Relaxed structures from a DFT study of an N vacancy near the interface of Si3N4 on the polar faces of GaN

They can include metastable forms and reference structures, such as a clean host or a free molecule. Learned potentials proposed many of the starting structures, and made any amorphous part.

A periodic cell (Ga75H21N145Si50, charge -1), relaxed in HSE06:
291
Lattice="11.4786 0 0 -0.4415 11.4701 0 -0.2932 -0.2245 23.9293" pbc="T T T"
H 7.266 10.28 0.022
N 10.163 1.22 0.443
N 0.029 6.623 0.539
N 9.183 4.397 0.68
N 6.993 1.949 0.806
N 3.835 2.704 0.834
N 0.763 3.558 0.83
N 6.13 4.971 0.761
N 2.164 8.847 0.847
N 10.539 9.625 0.796
N 4.303 11.076 0.775
N 1.684 0.418 0.859
N 3.051 5.769 0.879
N 8.305 7.348 0.926
N 5.264 8.07 0.898
N 7.422 10.389 1.01
Ga 8.739 2.485 1.249
Ga 9.234 10.959 1.332
Ga 0.405 1.671 1.362
Ga 5.69 3.158 1.402
Ga 10.953 4.867 1.414
Ga 4.748 6.254 1.419
Ga 1.777 7.02 1.379
Ga 10.134 7.83 1.359
Ga 0.839 10.171 1.41
Ga 6.532 0.254 1.45
Ga 3.374 0.89 1.455
Ga 2.582 4.075 1.469
Ga 7.844 5.551 1.456
Ga 3.916 9.327 1.502
Ga 6.998 8.603 1.565
N 0.356 1.729 3.337
N 8.799 2.482 3.258
N 10.971 4.824 3.332
N 10.103 7.83 3.315
N 9.221 10.916 3.309
N 6.535 0.172 3.402
N 3.474 0.929 3.404
N 5.65 3.239 3.357
N 2.569 3.989 3.407
N 7.872 5.531 3.372
N 4.808 6.308 3.383
N 1.684 7.077 3.362
N 3.909 9.347 3.419
N 0.81 10.105 3.38
N 7.002 8.595 3.464
Ga 1.68 0.435 3.997
Ga 10.094 1.218 3.996
Ga 7.012 1.976 3.952
Ga 3.897 2.717 4.029
Ga 0.802 3.498 4.003
Ga 9.216 4.246 3.967
Ga 6.091 5.011 4.007
Ga 3.019 5.795 3.993
Ga -0.06 6.591 4.037
Ga 8.349 7.317 4.022
Ga 2.123 8.846 4.042
Ga 10.528 9.621 4.005
Ga 7.456 10.403 4.027
Ga 5.234 8.069 4.074
Ga 4.344 11.14 4.065
N 7.006 1.961 5.917
N 9.228 4.239 5.903
N 6.089 5.006 5.934
N 1.684 0.434 5.966
N 10.098 1.197 5.952
N 3.892 2.721 5.972
N 0.81 3.497 5.954
N 3.012 5.797 5.954
N -0.083 6.578 5.981
N 8.335 7.309 5.95
N 5.239 8.079 6.005
N 2.135 8.857 5.987
N 10.523 9.607 5.964
N 7.457 10.378 5.976
N 4.343 11.137 6.003
Ga 7.873 5.504 6.519
Ga 6.563 0.182 6.604
Ga 3.445 0.944 6.628
Ga 0.381 1.717 6.629
Ga 8.763 2.467 6.575
Ga 5.668 3.217 6.583
Ga 2.577 4.011 6.607
Ga 10.978 4.777 6.595
Ga 4.78 6.285 6.609
Ga 1.698 7.072 6.62
Ga 7.023 8.58 6.628
Ga 3.905 9.347 6.636
Ga 0.805 10.127 6.642
Ga 9.22 10.888 6.628
Ga 10.06 7.844 6.668
N 7.851 5.44 8.406
N 8.762 2.453 8.518
N 5.651 3.191 8.524
N 10.994 4.791 8.54
N 4.785 6.28 8.55
N 6.556 0.165 8.554
N 3.447 0.944 8.577
N 0.399 1.725 8.597
N 2.581 4.016 8.56
N 1.693 7.083 8.56
N 10.02 7.866 8.627
N 7.039 8.571 8.573
N 3.913 9.331 8.573
N 0.814 10.127 8.607
N 9.23 10.893 8.578
Ga 9.206 4.259 9.092
Ga 6.11 4.973 9.135
Ga 10.096 1.213 9.195
Ga 6.993 1.955 9.181
Ga 3.891 2.734 9.218
Ga 0.834 3.521 9.243
Ga 3.01 5.804 9.215
Ga -0.094 6.615 9.183
Ga 5.276 8.062 9.19
Ga 2.147 8.851 9.243
Ga 7.46 10.37 9.199
Ga 4.33 11.125 9.184
Ga 1.709 0.431 9.292
Ga 8.249 7.162 9.316
Ga 10.537 9.651 9.322
N 9.221 4.323 11.009
N 10.087 1.288 11.128
N 6.991 1.974 11.146
N 6.099 4.945 11.079
N -0.15 6.736 11.097
N 5.401 8.059 11.12
N 7.454 10.479 11.146
N 4.296 11.097 11.117
N 3.89 2.767 11.171
N 0.836 3.581 11.232
N 3.007 5.85 11.158
N 2.203 8.853 11.195
N 1.753 0.475 11.269
N 10.649 9.865 11.341
Ga 7.877 5.71 11.455
Ga 10.947 4.929 11.629
Ga 6.489 0.172 11.714
Ga 8.772 2.583 11.678
Ga 4.843 6.27 11.702
Ga 7.316 8.614 11.743
Ga 4.021 9.265 11.748
Ga 0.37 1.756 11.836
Ga 5.664 3.22 11.77
Ga 1.638 7.094 11.819
Ga 9.935 8.114 11.822
Ga 9.161 11.049 11.849
Ga 3.52 0.981 11.856
Ga 2.614 4.09 11.916
Ga 0.993 10.149 12.014
H 0.227 1.564 13.381
N 8.149 5.857 13.441
N 6.11 0.005 13.549
H 3.826 1.146 13.454
N 8.93 2.981 13.53
N 10.815 5.229 13.566
N 5.044 6.097 13.606
N 6.996 8.318 13.637
N 10.056 7.891 13.722
N 2.958 4.288 13.803
N 1.425 7.145 13.752
N 4.077 8.68 13.751
N 9.024 0.035 13.937
N 5.576 3.134 13.871
H -0.006 4.559 13.982
Si 9.151 4.626 13.987
N 1.598 9.841 13.975
H 6.549 3.376 14.082
Si 8.434 7.453 14.12
H 4.293 9.616 14.122
Si 5.514 7.613 14.188
Si -0.192 6.856 14.273
H 0.448 2.688 14.443
Si 4.564 4.652 14.355
Si 2.404 8.356 14.48
H 9.325 11.012 14.478
Si 5.586 1.335 14.56
Si 6.964 11.191 14.619
Si 8.823 1.746 14.695
N 0.553 3.421 15.148
N 7.247 1.389 15.277
Si 2.179 3.919 15.268
Si 0.899 10.614 15.256
N 1.519 0.822 15.512
N 9.194 4.389 15.67
N 10.673 10.671 15.676
N 4.655 0.466 15.903
N 10.089 1.871 15.895
N 3.365 2.746 15.85
N 5.69 7.649 15.909
N 8.464 7.825 15.863
N 6.598 10.182 15.931
N -0.373 6.78 16.027
Si 10.589 3.503 16.128
N 4.707 4.831 16.093
N 2.807 8.051 16.178
Si -0.109 0.833 16.273
Si 3.023 1.183 16.279
H 9.034 5.17 16.289
N 1.953 5.25 16.417
Si 7.041 8.583 16.424
Si 9.813 7.578 16.89
Si 4.379 7.935 16.903
N 1.286 10.043 16.9
Si 5.275 10.869 16.911
Si 4.535 3.339 16.979
H 6.401 2.037 17.051
Si 3.452 5.393 17.206
Si 0.493 5.748 17.157
Si -0.369 10.215 17.291
N 4.248 9.585 17.529
N 11.037 4.22 17.592
Si 2.511 9.172 17.591
N 5.687 2.349 17.715
H 6.809 6.059 17.84
N 2.596 1.356 17.928
N 10.307 8.92 17.929
N -0.155 0.331 17.997
N 9.403 6.439 18.095
N 4.066 6.699 18.104
N 7.085 8.769 18.146
N 6.849 0.122 18.174
N 3.509 4.002 18.209
H 2.045 0.616 18.334
N 0.605 6.74 18.596
H 8.742 2.139 18.654
Si 7.931 5.998 18.791
Si 2.68 2.728 18.938
Si 7.369 10.359 18.87
Si 10.052 3.891 19.036
Si 5.907 1.277 19.147
N 9.638 2.21 19.126
N 8.349 4.431 19.332
N 2.112 8.844 19.329
Si 10.361 0.689 19.415
Si 10.568 6.511 19.376
N 8.979 10.672 19.495
Si 10.112 9.297 19.627
Si 6.504 8.126 19.709
Si 4.277 6.278 19.821
Si 1.605 7.264 19.935
N 4.983 -0.065 19.953
N 1.303 3.029 19.961
N 3.812 2.292 20.129
N 10.927 4.969 20.069
N 5.426 4.904 20.183
N 7.499 6.861 20.245
N 2.566 5.86 20.273
N 9.899 7.776 20.318
N 4.899 7.926 20.268
N 6.642 9.754 20.311
N 6.396 2.483 20.359
Si 7.107 4.05 20.432
N 2.142 0.316 20.501
Si 1.121 4.655 20.606
N -0.023 9.889 20.579
Si 1.721 10.06 20.568
Si 3.776 0.728 20.799
Si 4.896 3.362 20.757
Si 4.786 9.74 20.794
Si 1.133 1.599 21.045
N 10.992 0.934 21.133
H -0.381 10.701 21.094
Si 8.692 7.372 21.464
H 0.148 8.216 21.499
N 0.696 7.359 21.551
N 3.143 9.884 21.662
Si 7.262 10.089 21.909
N 8.371 0.274 22.151
N 7.364 4.299 22.171
N 0.769 4.823 22.317
N 8.198 8.739 22.32
N 4.519 3.625 22.416
N 9.545 6.022 22.357
N 5.532 10.144 22.395
H 7.572 0.813 22.499
N 4.073 0.929 22.475
Si 9.81 1.249 22.504
N 1.675 2.296 22.532
N 10.122 3.024 22.524
H 5.489 6.11 22.566
Si -0.168 6.229 22.643
Si 8.97 4.39 22.836
Si 5.787 4.712 22.94
Si 3.426 2.397 23.043
Si 0.379 3.345 23.039
Si 4.054 10.819 22.954
H 10.18 9.389 23.707
H 7.964 7.282 23.847
H 5.009 7.901 23.81
H 1.922 8.625 23.756

A periodic cell (Ga75H21N145Si50, charge -2, net moment 1 μB), relaxed in HSE06:
291
Lattice="11.4786 0 0 -0.4415 11.4701 0 -0.2932 -0.2245 23.9293" pbc="T T T"
H 7.263 10.276 0.02
N 10.168 1.216 0.429
N 0.033 6.625 0.526
N 9.181 4.398 0.671
N 6.989 1.948 0.797
N 3.832 2.704 0.831
N 0.762 3.557 0.825
N 6.13 4.968 0.76
N 2.164 8.847 0.846
N 10.539 9.623 0.795
N 4.301 11.074 0.771
N 1.685 0.416 0.853
N 3.052 5.768 0.873
N 8.303 7.349 0.922
N 5.262 8.068 0.897
N 7.42 10.387 1.008
Ga 8.738 2.479 1.252
Ga 9.234 10.961 1.335
Ga 0.401 1.667 1.36
Ga 5.69 3.154 1.406
Ga 10.95 4.868 1.415
Ga 4.747 6.252 1.423
Ga 1.776 7.018 1.378
Ga 10.135 7.827 1.359
Ga 0.836 10.171 1.412
Ga 6.533 0.255 1.454
Ga 3.372 0.888 1.458
Ga 2.579 4.076 1.469
Ga 7.847 5.551 1.457
Ga 3.915 9.326 1.503
Ga 6.997 8.601 1.569
N 0.355 1.727 3.337
N 8.793 2.483 3.262
N 10.97 4.821 3.334
N 10.102 7.829 3.316
N 9.219 10.915 3.312
N 6.533 0.172 3.404
N 3.472 0.928 3.406
N 5.647 3.237 3.359
N 2.567 3.989 3.408
N 7.87 5.532 3.373
N 4.807 6.306 3.386
N 1.684 7.076 3.362
N 3.909 9.346 3.42
N 0.81 10.104 3.381
N 6.999 8.595 3.467
Ga 1.678 0.434 4.001
Ga 10.09 1.218 3.995
Ga 7.011 1.976 3.96
Ga 3.895 2.716 4.031
Ga 0.799 3.495 4.006
Ga 9.214 4.245 3.972
Ga 6.091 5.009 4.01
Ga 3.017 5.794 3.997
Ga -0.062 6.588 4.035
Ga 8.349 7.318 4.025
Ga 2.121 8.845 4.043
Ga 10.525 9.621 4.008
Ga 7.457 10.404 4.032
Ga 5.232 8.068 4.077
Ga 4.343 11.139 4.067
N 7.004 1.96 5.927
N 9.227 4.24 5.911
N 6.088 5.004 5.94
N 1.685 0.433 5.972
N 10.098 1.196 5.957
N 3.892 2.72 5.977
N 0.811 3.495 5.96
N 3.012 5.795 5.96
N -0.081 6.575 5.984
N 8.335 7.307 5.956
N 5.238 8.077 6.01
N 2.136 8.856 5.991
N 10.524 9.606 5.971
N 7.456 10.376 5.985
N 4.342 11.136 6.008
Ga 7.873 5.503 6.522
Ga 6.563 0.181 6.609
Ga 3.444 0.943 6.631
Ga 0.381 1.715 6.633
Ga 8.763 2.465 6.577
Ga 5.667 3.216 6.587
Ga 2.576 4.01 6.611
Ga 10.978 4.776 6.598
Ga 4.78 6.284 6.612
Ga 1.696 7.071 6.621
Ga 7.023 8.579 6.631
Ga 3.904 9.346 6.638
Ga 0.805 10.126 6.646
Ga 9.221 10.887 6.629
Ga 10.062 7.843 6.668
N 7.848 5.439 8.411
N 8.761 2.453 8.525
N 5.649 3.192 8.532
N 10.994 4.792 8.548
N 6.555 0.164 8.564
N 3.447 0.945 8.585
N 0.399 1.725 8.606
N 2.581 4.016 8.569
N 4.784 6.281 8.556
N 1.693 7.083 8.566
N 10.019 7.866 8.633
N 7.039 8.569 8.58
N 3.913 9.331 8.58
N 0.815 10.128 8.617
N 9.229 10.894 8.585
Ga 9.206 4.259 9.094
Ga 6.109 4.973 9.138
Ga 10.096 1.214 9.197
Ga 6.993 1.955 9.183
Ga 3.89 2.734 9.221
Ga 0.833 3.521 9.245
Ga 3.01 5.804 9.216
Ga -0.094 6.616 9.184
Ga 5.276 8.062 9.192
Ga 2.146 8.851 9.244
Ga 7.461 10.368 9.201
Ga 4.329 11.125 9.186
Ga 1.708 0.433 9.297
Ga 8.251 7.161 9.313
Ga 10.537 9.65 9.322
N 9.219 4.325 11.016
N 10.087 1.29 11.133
N 6.101 4.947 11.084
N -0.151 6.738 11.102
N 5.402 8.059 11.126
N 4.295 11.097 11.124
N 6.991 1.974 11.153
N 3.891 2.768 11.179
N 0.835 3.582 11.24
N 3.007 5.85 11.163
N 2.205 8.852 11.201
N 7.455 10.477 11.152
N 1.757 0.477 11.283
N 10.651 9.866 11.349
Ga 7.879 5.717 11.455
Ga 10.947 4.93 11.628
Ga 6.491 0.169 11.714
Ga 8.771 2.584 11.68
Ga 4.843 6.271 11.702
Ga 7.319 8.61 11.745
Ga 4.022 9.265 11.749
Ga 0.369 1.757 11.841
Ga 5.667 3.222 11.77
Ga 1.638 7.094 11.819
Ga 9.934 8.116 11.821
Ga 9.163 11.049 11.846
Ga 3.524 0.983 11.858
Ga 2.613 4.091 11.917
Ga 0.995 10.149 12.015
H 0.22 1.572 13.388
N 8.147 5.858 13.448
N 6.108 -0.002 13.549
H 3.858 1.158 13.468
N 8.928 2.982 13.533
N 10.814 5.23 13.569
N 5.044 6.098 13.608
N 6.996 8.32 13.643
N 10.056 7.891 13.724
N 2.959 4.289 13.805
N 1.426 7.145 13.756
N 4.079 8.678 13.756
N 9.019 0.038 13.945
N 5.576 3.137 13.872
H -0.006 4.561 13.981
Si 9.149 4.627 13.988
N 1.605 9.839 13.979
H 6.549 3.375 14.087
Si 8.435 7.454 14.12
H 4.295 9.614 14.125
Si 5.515 7.612 14.189
Si -0.192 6.856 14.272
H 0.447 2.69 14.439
Si 4.565 4.652 14.353
Si 5.57 1.331 14.549
Si 2.405 8.354 14.482
H 9.322 11.014 14.48
Si 6.96 11.195 14.622
Si 8.816 1.747 14.696
N 0.554 3.42 15.148
N 7.237 1.392 15.274
Si 2.179 3.919 15.267
Si 0.903 10.613 15.255
N 1.519 0.822 15.507
N 9.193 4.389 15.672
N 10.676 10.669 15.671
N 3.364 2.745 15.849
N 4.651 0.462 15.903
N 10.087 1.871 15.893
N 5.691 7.648 15.911
N 8.465 7.826 15.864
N 6.597 10.183 15.932
N -0.372 6.78 16.026
Si 10.589 3.502 16.126
N 4.708 4.831 16.091
N 2.807 8.049 16.181
Si -0.109 0.833 16.265
Si 3.022 1.182 16.277
H 9.04 5.172 16.29
N 1.954 5.25 16.417
Si 7.041 8.584 16.423
Si 9.814 7.579 16.889
Si 4.38 7.935 16.904
N 1.288 10.046 16.9
Si 5.274 10.87 16.911
H 6.397 2.032 17.041
Si 4.536 3.339 16.975
Si 3.453 5.393 17.205
Si 0.493 5.748 17.155
Si -0.368 10.217 17.288
N 4.248 9.584 17.529
N 11.038 4.221 17.588
Si 2.511 9.172 17.59
N 5.688 2.348 17.709
H 6.813 6.06 17.834
N 2.594 1.357 17.924
N 10.31 8.921 17.925
N -0.155 0.333 17.987
N 9.405 6.44 18.093
N 4.069 6.698 18.103
N 7.085 8.771 18.144
N 6.849 0.124 18.171
N 3.511 4.002 18.205
H 2.047 0.617 18.335
H 8.74 2.142 18.641
N 0.606 6.741 18.591
Si 7.932 6 18.788
Si 2.683 2.729 18.934
Si 7.369 10.361 18.868
Si 10.051 3.893 19.031
Si 5.906 1.279 19.144
N 9.636 2.212 19.111
N 8.349 4.432 19.326
N 2.113 8.844 19.325
Si 10.362 0.693 19.407
Si 10.57 6.513 19.376
N 8.98 10.675 19.485
Si 10.111 9.3 19.624
Si 6.506 8.128 19.708
Si 4.279 6.278 19.819
N 4.983 -0.064 19.946
Si 1.607 7.264 19.931
N 1.306 3.032 19.953
N 3.818 2.29 20.121
N 10.928 4.969 20.062
N 5.426 4.904 20.174
N 7.5 6.862 20.241
N 2.568 5.861 20.267
N 9.898 7.779 20.312
N 4.9 7.926 20.265
N 6.642 9.756 20.307
N 6.398 2.484 20.353
Si 7.108 4.051 20.43
N 2.144 0.317 20.493
Si 1.122 4.654 20.604
N -0.023 9.892 20.572
Si 1.722 10.062 20.564
Si 3.777 0.727 20.797
Si 4.897 3.363 20.754
Si 4.787 9.743 20.791
Si 1.133 1.601 21.037
N 10.994 0.937 21.112
H -0.379 10.707 21.084
N 0.698 7.356 21.537
Si 8.694 7.372 21.463
H 0.151 8.215 21.49
N 3.143 9.887 21.654
Si 7.262 10.094 21.907
N 8.372 0.277 22.138
N 7.364 4.301 22.165
N 0.77 4.822 22.31
N 9.546 6.022 22.346
N 8.196 8.742 22.309
N 4.518 3.624 22.41
N 5.531 10.147 22.388
H 7.577 0.816 22.497
N 4.074 0.93 22.47
Si 9.819 1.243 22.504
N 1.676 2.298 22.521
N 10.123 3.025 22.512
H 5.487 6.103 22.561
Si -0.166 6.231 22.642
Si 8.971 4.389 22.832
Si 5.787 4.708 22.944
Si 3.424 2.396 23.042
Si 0.376 3.343 23.035
Si 4.053 10.82 22.955
H 10.185 9.391 23.705
H 7.959 7.281 23.844
H 5.008 7.897 23.81
H 1.921 8.626 23.755
